Relaxed point defects in Al3SbTe3 (Pc)

Each is one defect in a periodic cell, named by the atoms that it adds and removes. Nearby atoms may have rearranged, and its site needn't be the most stable one. Unless it was free, the lattice is the bulk crystal's, which may come from another functional.

Al in place of one Te atom (Al25Sb8Te23, charge +5), relaxed in r2SCAN+rVV10:
56
Lattice="-8.5383 -8.5259 -0.0211 8.5383 -8.5259 0.0211 -8.5074 0 11.917" pbc="T T T"
Al 0.658 -16.013 0.062
Al 4.538 -7.49 0.117
Al -5.078 -7.448 0.09
Sb 2.173 -11.679 1.439
Te 2.214 -7.538 1.432
Te -1.735 -16.076 1.507
Sb -6.353 -11.725 1.451
Te -2.041 -11.529 1.548
Te -2.122 -3.155 1.605
Te -3.023 -7.756 1.782
Al -2.053 -13.818 2.842
Al -2.312 -5.472 2.926
Al 2.233 -5.407 2.989
Al 2.289 -9.584 3.153
Al -6.313 -4.971 3.267
Al -6.463 -9.992 3.406
Te -8.791 -9.594 4.429
Te -0.074 -9.567 4.393
Sb -0.039 -5.456 4.386
Te -4.143 -13.915 4.506
Sb -8.542 -5.409 4.519
Te -4.093 -0.914 4.485
Te -4.389 -9.101 4.626
Te -4.247 -5.376 4.774
Al -4.19 -11.584 5.785
Al -8.535 -11.809 5.922
Al 0.124 -11.678 5.985
Al -4.265 -3 5.962
Al -8.435 -7.542 6.144
Al 0.2 -7.504 6.076
Te -6.153 -16.106 7.378
Te -6.342 -11.526 7.402
Te -10.764 -7.522 7.396
Te -2.142 -7.526 7.377
Sb -10.649 -11.657 7.512
Sb -2.092 -11.686 7.46
Te -6.263 -7.677 7.523
Te -6.356 -3.036 7.599
Al -6.241 -13.872 8.619
Al -6.374 -5.394 8.821
Al -10.59 -5.392 8.935
Al -2.105 -5.383 8.899
Al -1.999 -9.558 9.057
Al -10.516 -9.522 9.156
Te -8.381 -13.89 10.332
Te -8.258 -1.075 10.348
Te -4.267 -9.554 10.398
Te -12.912 -9.543 10.365
Te -8.279 -9.465 10.402
Sb -12.815 -5.393 10.401
Te -8.468 -5.495 10.514
Sb -4.227 -5.37 10.455
Al -8.497 -11.602 11.792
Al -12.652 -11.664 11.873
Al -4.133 -11.734 11.887
Al -8.536 -3.221 11.88

Al in place of one Te atom (Al25Sb8Te23, charge -1), relaxed in r2SCAN+rVV10:
56
Lattice="-8.5383 -8.5259 -0.0211 8.5383 -8.5259 0.0211 -8.5074 0 11.917" pbc="T T T"
Al -4.279 -11.663 0.023
Al 4.313 -11.582 0.08
Al 4.345 -7.435 0.074
Al -4.135 -7.399 0.153
Al -0.372 -2.853 0.206
Sb 1.983 -11.768 1.392
Te -6.483 -7.541 1.443
Te 2.041 -7.518 1.427
Te 6.532 -7.549 1.415
Te -2.004 -7.482 1.533
Sb 2.039 -3.149 1.481
Te -2.163 -11.583 1.587
Al -2.434 -3.028 1.815
Al -2.228 -13.944 2.819
Al -2.319 -5.287 2.914
Al 2.301 -9.68 2.988
Al -6.371 -5.374 2.962
Al 2.123 -5.346 2.976
Al -6.208 -9.622 3.125
Te -3.803 -1.424 3.952
Sb -0.074 -13.894 4.435
Te 0.055 -9.524 4.434
Te -4.282 -14.09 4.521
Te -4.069 -9.574 4.512
Te -8.538 -9.533 4.451
Sb -0.075 -5.392 4.477
Te -4.361 -5.702 4.648
Al -4.29 -3.316 5.745
Al -4.29 -11.757 5.832
Al -8.468 -11.731 5.939
Al 0.046 -11.701 5.943
Al -8.447 -7.422 6.126
Al 0.171 -7.444 6.148
Te -10.78 -7.494 7.421
Te -2.208 -7.527 7.382
Sb -2.172 -3.163 7.406
Te -6.343 -2.968 7.447
Te -6.215 -16.063 7.479
Sb -2.149 -11.703 7.455
Te -6.358 -11.576 7.517
Te -6.364 -7.439 7.588
Al -6.415 -13.891 8.828
Al -2.104 -5.36 8.904
Al -6.543 -5.235 8.895
Al -10.608 -5.337 8.997
Al -10.584 -9.597 9.074
Al -2.03 -9.576 9.119
Te -4.418 -9.486 10.308
Te -8.419 -9.558 10.413
Te -12.893 -9.507 10.4
Sb -4.31 -5.286 10.402
Te -8.377 -0.981 10.378
Te -8.535 -14.036 10.468
Sb -4.302 -13.799 10.467
Te -8.559 -5.263 10.641
Al -8.675 -11.722 11.761

Al in place of one Te atom (Al25Sb8Te23, charge -3), loosely relaxed in r2SCAN+rVV10:
56
Lattice="-8.5383 -8.5259 -0.0211 8.5383 -8.5259 0.0211 -8.5074 0 11.917" pbc="T T T"
Al -4.334 -11.725 0.051
Al 4.359 -7.523 0.089
Al -4.152 -7.426 0.107
Al 4.926 -11.71 0.329
Al -0.813 -3.062 0.259
Sb 2.235 -11.765 1.355
Te -6.507 -7.545 1.426
Sb 1.881 -3.217 1.381
Te -2.012 -16.038 1.474
Te -2.124 -11.562 1.527
Te 2.056 -7.544 1.458
Te -2.076 -7.365 1.553
Al -2.271 -4.788 2.313
Al -2.291 -2.193 2.255
Al -2.2 -13.866 2.84
Al -6.299 -9.698 3.026
Al 2.233 -9.707 3.038
Al -6.32 -5.355 2.953
Al 2.115 -5.33 2.976
Sb -0.175 -5.379 4.324
Sb -0.031 -13.899 4.441
Te -8.606 -9.56 4.431
Te -4.163 -9.575 4.439
Te -0.056 -9.56 4.43
Te -4.176 -5.524 4.447
Te -4.267 -14.041 4.515
Te -4.154 -1.086 4.475
Al -4.315 -11.725 5.821
Al -4.35 -3.316 5.81
Al -8.5 -11.802 5.887
Al 0.029 -11.72 5.97
Al -8.407 -7.46 6.109
Al 0.131 -7.397 6.055
Te -6.269 -16.06 7.439
Te -10.748 -7.559 7.389
Te -6.233 -7.514 7.429
Te -2.198 -7.544 7.388
Sb -2.176 -3.214 7.421
Sb -2.182 -11.729 7.452
Te -6.398 -11.599 7.495
Te -6.384 -3.075 7.523
Al -6.393 -13.912 8.84
Al -6.534 -5.401 8.86
Al -2.098 -5.397 8.936
Al -10.618 -5.406 8.965
Al -10.561 -9.649 9.085
Al -2.013 -9.598 9.132
Te -12.885 -9.569 10.392
Te -8.392 -9.568 10.418
Te -4.332 -9.615 10.401
Sb -4.315 -5.366 10.422
Te -8.509 -14.047 10.484
Sb -4.278 -13.804 10.473
Te -8.547 -5.429 10.535
Te -8.423 -1.155 10.451
Al -8.521 -11.725 11.813

Al in place of one Te atom (Al25Sb8Te23, charge +2, atomic moments summing to 0.4 μB), relaxed in r2SCAN+rVV10:
56
Lattice="-8.5383 -8.5259 -0.0211 8.5383 -8.5259 0.0211 -8.5074 0 11.917" pbc="T T T"
Al -4.276 -11.607 -0.004
Al 4.283 -7.419 0.042
Al -0.684 -7.604 0.158
Al -3.516 -7.174 0.567
Sb 2.066 -11.706 1.499
Te 6.367 -7.56 1.502
Te -6.148 -7.508 1.453
Te 1.909 -7.522 1.471
Sb 2.053 -3.129 1.502
Te -2.187 -11.538 1.619
Te -2.215 -3.053 1.628
Al -2.446 -5.51 2.684
Al -2.297 -13.915 2.859
Al -6.411 -5.382 2.982
Al 2.049 -5.301 3.006
Al 2.149 -9.66 3.197
Al -6.292 -9.568 3.158
Sb -0.115 -13.91 4.433
Te -8.664 -9.532 4.395
Te -0.185 -9.524 4.437
Sb -0.231 -5.443 4.35
Te -4.364 -14.068 4.54
Te -4.156 -9.547 4.541
Te 4.35 -9.522 4.474
Te -4.333 -5.514 4.594
Al -4.386 -11.736 5.841
Al -4.387 -3.151 5.829
Al -8.596 -11.752 5.861
Al -0.024 -11.718 5.935
Al -8.471 -7.462 6.086
Al 0.073 -7.448 6.129
Sb -2.222 -11.696 7.429
Te -10.819 -7.508 7.367
Te -2.265 -7.503 7.425
Sb -2.221 -3.178 7.439
Te -6.479 -11.72 7.507
Te -6.326 -7.594 7.471
Te 2.238 -7.593 7.488
Te -6.457 -3.035 7.532
Al -6.416 -5.396 8.739
Al -6.452 -14.011 8.901
Al -10.729 -5.347 8.887
Al -10.643 -9.58 9.022
Al -2.095 -5.359 8.957
Al -2.035 -9.591 9.089
Te -4.411 -9.515 10.323
Te -8.373 -9.558 10.385
Sb -4.332 -5.26 10.402
Te -8.402 -1 10.426
Sb -12.788 -5.367 10.532
Te -8.564 -5.383 10.472
Te -8.554 -14.025 10.565
Te -12.69 -9.278 10.654
Al -8.623 -11.745 11.89
Al -4.242 -11.619 11.906
Al -8.649 -3.059 11.901

Al in place of one Te atom (Al25Sb8Te23, charge -2, atomic moments summing to 0.3 μB), loosely relaxed in r2SCAN+rVV10:
56
Lattice="-8.5383 -8.5259 -0.0211 8.5383 -8.5259 0.0211 -8.5074 0 11.917" pbc="T T T"
Al -4.291 -11.698 0.044
Al 4.35 -7.484 0.091
Al -4.152 -7.402 0.137
Al -0.58 -2.952 0.129
Al 4.667 -11.618 0.19
Sb 2.141 -11.757 1.357
Te -6.502 -7.538 1.429
Te 2.04 -7.538 1.445
Sb 1.952 -3.182 1.395
Te 6.514 -7.56 1.475
Te -2.037 -7.366 1.541
Te -2.125 -11.573 1.56
Al -2.267 -2.636 2.061
Al -2.213 -13.916 2.821
Al -2.314 -5.059 2.78
Al -6.359 -5.354 2.944
Al 2.253 -9.695 3.029
Al 2.112 -5.33 2.952
Al -6.283 -9.672 3.059
Te -3.997 -1.235 4.255
Sb -0.054 -13.907 4.435
Te -8.608 -9.562 4.419
Te -0.017 -9.545 4.442
Sb -0.1 -5.402 4.435
Te -4.288 -14.061 4.5
Te -4.144 -9.571 4.458
Te -4.304 -5.622 4.582
Al -4.315 -11.74 5.81
Al -4.343 -3.299 5.807
Al -8.492 -11.76 5.919
Al 0.031 -11.722 5.955
Al -8.418 -7.463 6.104
Al 0.169 -7.44 6.125
Sb -2.179 -11.719 7.439
Te -10.76 -7.531 7.391
Te -2.204 -7.529 7.373
Sb -2.181 -3.193 7.423
Te -6.219 -16.056 7.475
Te -6.381 -11.576 7.503
Te -6.284 -7.492 7.494
Te -6.381 -3.03 7.503
Al -6.401 -13.884 8.841
Al -2.096 -5.383 8.927
Al -6.527 -5.337 8.869
Al -10.616 -5.377 8.961
Al -10.575 -9.619 9.077
Al -2.031 -9.584 9.101
Te -4.372 -9.554 10.352
Te -12.882 -9.533 10.41
Te -8.411 -9.549 10.417
Sb -4.306 -5.333 10.417
Te -8.395 -1.036 10.365
Te -8.517 -14.037 10.482
Sb -4.276 -13.793 10.475
Te -8.553 -5.348 10.561
Al -8.579 -11.714 11.787

Te in place of one Sb atom (Al48Sb15Te49, charge +1), relaxed in r2SCAN+rVV10:
112
Lattice="8.5074 8.5259 -11.917 -8.5074 8.5259 11.917 8.5693 8.5259 11.9592" pbc="T T T"
Al 8.607 9.596 -5.789
Te 6.258 9.523 -4.508
Al 10.581 11.697 -3.094
Al 6.412 11.68 -2.969
Al 6.481 7.441 -2.824
Te 4.118 7.528 -1.522
Sb 4.19 11.705 -1.498
Te 8.531 11.543 -1.397
Al 8.456 13.877 -0.121
Al 4.357 5.361 -0.046
Al 4.285 13.892 0.01
Al 12.82 13.896 0.027
Al 4.361 9.616 0.169
Te 1.998 9.518 1.442
Te 2.001 18.055 1.438
Te 2.066 5.34 1.475
Te 6.532 9.544 1.496
Sb 2.063 13.872 1.48
Sb 10.605 13.871 1.503
Te 10.547 18.045 1.473
Te 6.543 18.063 1.484
Te 15.075 18.074 1.503
Te 6.405 14.033 1.579
Al 6.328 11.702 2.858
Al 2.146 3.089 3.037
Al 2.151 11.69 2.995
Al 10.693 11.681 3.001
Al 2.218 7.536 3.204
Al 2.218 15.964 3.152
Al 10.763 15.968 3.164
Te -0.133 7.519 4.423
Te 4.432 7.467 4.423
Te -0.125 16.056 4.43
Te 8.419 16.055 4.449
Sb -0.08 3.193 4.467
Sb -0.067 11.709 4.462
Sb 8.478 11.703 4.48
Te 4.401 16.028 4.468
Te 12.942 16.029 4.49
Te 4.286 20.081 4.549
Sb 8.482 20.23 4.489
Te 4.277 11.543 4.559
Te 12.81 20.066 4.585
Al 4.199 13.877 5.84
Al 12.741 13.873 5.847
Al 4.193 5.351 5.863
Al 0.027 5.373 5.988
Al 0.03 13.897 5.967
Al 8.566 13.894 5.976
Al 0.091 9.62 6.128
Al 8.635 9.608 6.142
Al 8.639 18.122 6.144
Sb -2.197 5.347 7.447
Te -2.254 9.523 7.411
Te 2.273 9.542 7.446
Te 6.292 9.517 7.429
Sb -2.191 13.87 7.438
Te 6.3 18.043 7.437
Te 2.287 18.084 7.436
Sb 6.357 13.869 7.463
Te 2.15 14.036 7.541
Te 10.689 14.04 7.549
Te 10.818 18.072 7.474
Te 2.147 5.516 7.554
Al 2.078 11.7 8.809
Al 10.609 11.709 8.811
Al 10.609 20.226 8.837
Al -2.092 11.686 8.941
Al 6.426 11.676 8.958
Al 6.438 20.206 8.967
Al -2.029 7.448 9.107
Al 6.508 7.446 9.128
Al 6.508 15.967 9.122
Te -4.375 7.527 10.391
Te 0.153 7.502 10.425
Te 4.167 7.529 10.409
Sb -4.329 11.689 10.417
Sb 4.222 11.703 10.445
Te 0.145 16.04 10.429
Te 4.169 16.058 10.406
Sb 4.224 20.232 10.442
Te 0.027 11.541 10.514
Te 8.568 11.519 10.538
Te 8.708 16.015 10.454
Te 8.562 20.068 10.538
Al -0.04 13.878 11.778
Al 8.39 13.855 11.752
Al 8.478 22.4 11.819
Al 4.306 13.9 11.934
Al -4.145 9.591 12.085
Al 4.379 9.6 12.103
Al 4.381 18.134 12.103
Sb 2.097 13.872 13.424
Te 2.039 18.046 13.386
Te 6.561 18.079 13.427
Te -2.098 14.032 13.504
Te 6.436 14.038 13.535
Te 6.432 22.563 13.519
Al -2.158 11.684 14.767
Al 6.34 11.686 14.795
Al 6.353 20.231 14.794
Al 2.186 11.676 14.919
Al 2.26 15.977 15.079
Te 4.445 16.022 16.399
Te -0.08 16.054 16.371
Te 4.305 20.065 16.494
Al 4.227 13.877 17.775
Al 0.064 13.897 17.904
Sb -2.153 13.871 19.38
Te 2.305 18.069 19.393
Te 2.182 14.033 19.479
Te 0.185 16.021 22.362

Sb in place of one Te atom (Al48Sb17Te47, charge -1), relaxed in r2SCAN+rVV10:
112
Lattice="8.5074 8.5259 -11.917 -8.5074 8.5259 11.917 8.5693 8.5259 11.9592" pbc="T T T"
Al 8.601 9.617 -5.797
Te 6.26 9.528 -4.515
Al 10.569 11.699 -3.105
Al 6.404 11.682 -2.98
Al 6.481 7.463 -2.793
Te 4.127 7.531 -1.539
Sb 4.191 11.708 -1.495
Te 8.522 11.536 -1.399
Al 8.449 13.875 -0.132
Al 4.281 13.904 -0.003
Al 12.816 13.893 0.02
Al 4.396 5.395 0.074
Al 4.355 9.59 0.149
Te 2.011 18.054 1.449
Sb 2.087 5.342 1.454
Te 2.015 9.517 1.455
Te 6.532 9.561 1.485
Sb 2.065 13.872 1.48
Sb 10.599 13.87 1.498
Te 6.51 18.072 1.521
Te 10.542 18.051 1.471
Te 15.064 18.082 1.505
Te 6.403 14.047 1.572
Al 6.327 11.711 2.842
Al 2.171 3.172 2.982
Al 2.152 11.678 2.981
Al 10.689 11.677 3
Al 2.218 7.42 3.133
Al 2.224 15.981 3.137
Al 10.759 15.975 3.158
Te -0.126 7.528 4.428
Te -0.116 16.058 4.433
Sb -0.057 3.183 4.451
Te 4.354 7.521 4.525
Te 4.281 11.545 4.547
Sb -0.064 11.708 4.464
Sb 8.473 11.703 4.48
Te 4.406 16.017 4.461
Te 12.939 16.023 4.486
Te 8.423 16.055 4.454
Te 4.287 20.057 4.547
Sb 8.447 20.217 4.457
Te 12.808 20.074 4.569
Al 4.188 5.323 5.819
Al 4.193 13.87 5.834
Al 12.745 13.877 5.866
Al 0.025 5.368 5.96
Al 0.018 13.899 5.973
Al 8.569 13.893 5.982
Al 0.096 9.601 6.123
Al 8.651 9.599 6.145
Al 8.646 18.15 6.131
Sb -2.189 5.347 7.439
Te -2.244 9.527 7.411
Te 6.303 9.524 7.43
Te 2.283 9.558 7.435
Te 6.301 18.045 7.428
Te 2.274 18.078 7.444
Te 2.145 5.504 7.537
Sb -2.193 13.877 7.456
Sb 6.348 13.871 7.455
Te 2.15 14.028 7.535
Te 10.813 18.069 7.479
Te 10.688 14.033 7.556
Al 2.049 11.697 8.824
Al 10.618 20.229 8.829
Al 10.634 11.705 8.851
Al -2.103 11.683 8.966
Al 6.438 11.684 8.966
Al 6.436 20.209 8.955
Al -2.037 7.449 9.098
Al 6.504 7.435 9.11
Al 6.511 15.97 9.122
Te -4.376 7.538 10.386
Te 0.146 7.5 10.42
Te 4.165 7.528 10.406
Sb -4.317 11.74 10.441
Sb 4.217 11.709 10.434
Te 0.187 16.002 10.373
Te 8.69 16.022 10.445
Te 4.171 16.052 10.41
Sb 4.217 20.229 10.435
Te 0.021 11.563 10.521
Te 8.564 11.551 10.531
Te 8.561 20.07 10.528
Al -0.176 13.905 11.847
Al 8.496 13.876 11.83
Al 8.486 22.399 11.811
Al 4.305 13.892 11.956
Al -4.142 9.627 12.078
Al 4.374 9.612 12.099
Al 4.374 18.13 12.1
Sb 2.074 13.87 13.384
Te 2.034 18.043 13.387
Te 6.557 18.078 13.425
Te 6.437 14.033 13.513
Te 6.433 22.558 13.511
Sb -2.093 14.198 13.619
Al -2.195 11.804 14.68
Al 6.358 11.707 14.795
Al 6.357 20.227 14.797
Al 2.167 11.703 14.917
Al 2.243 15.944 15.065
Te 4.417 16.028 16.408
Te -0.093 16.062 16.372
Te 4.304 20.073 16.493
Al 4.232 13.874 17.77
Al 0.054 13.875 17.874
Sb -2.163 13.867 19.363
Te 2.319 18.083 19.391
Te 2.174 14.031 19.46
Te 0.175 16.024 22.359
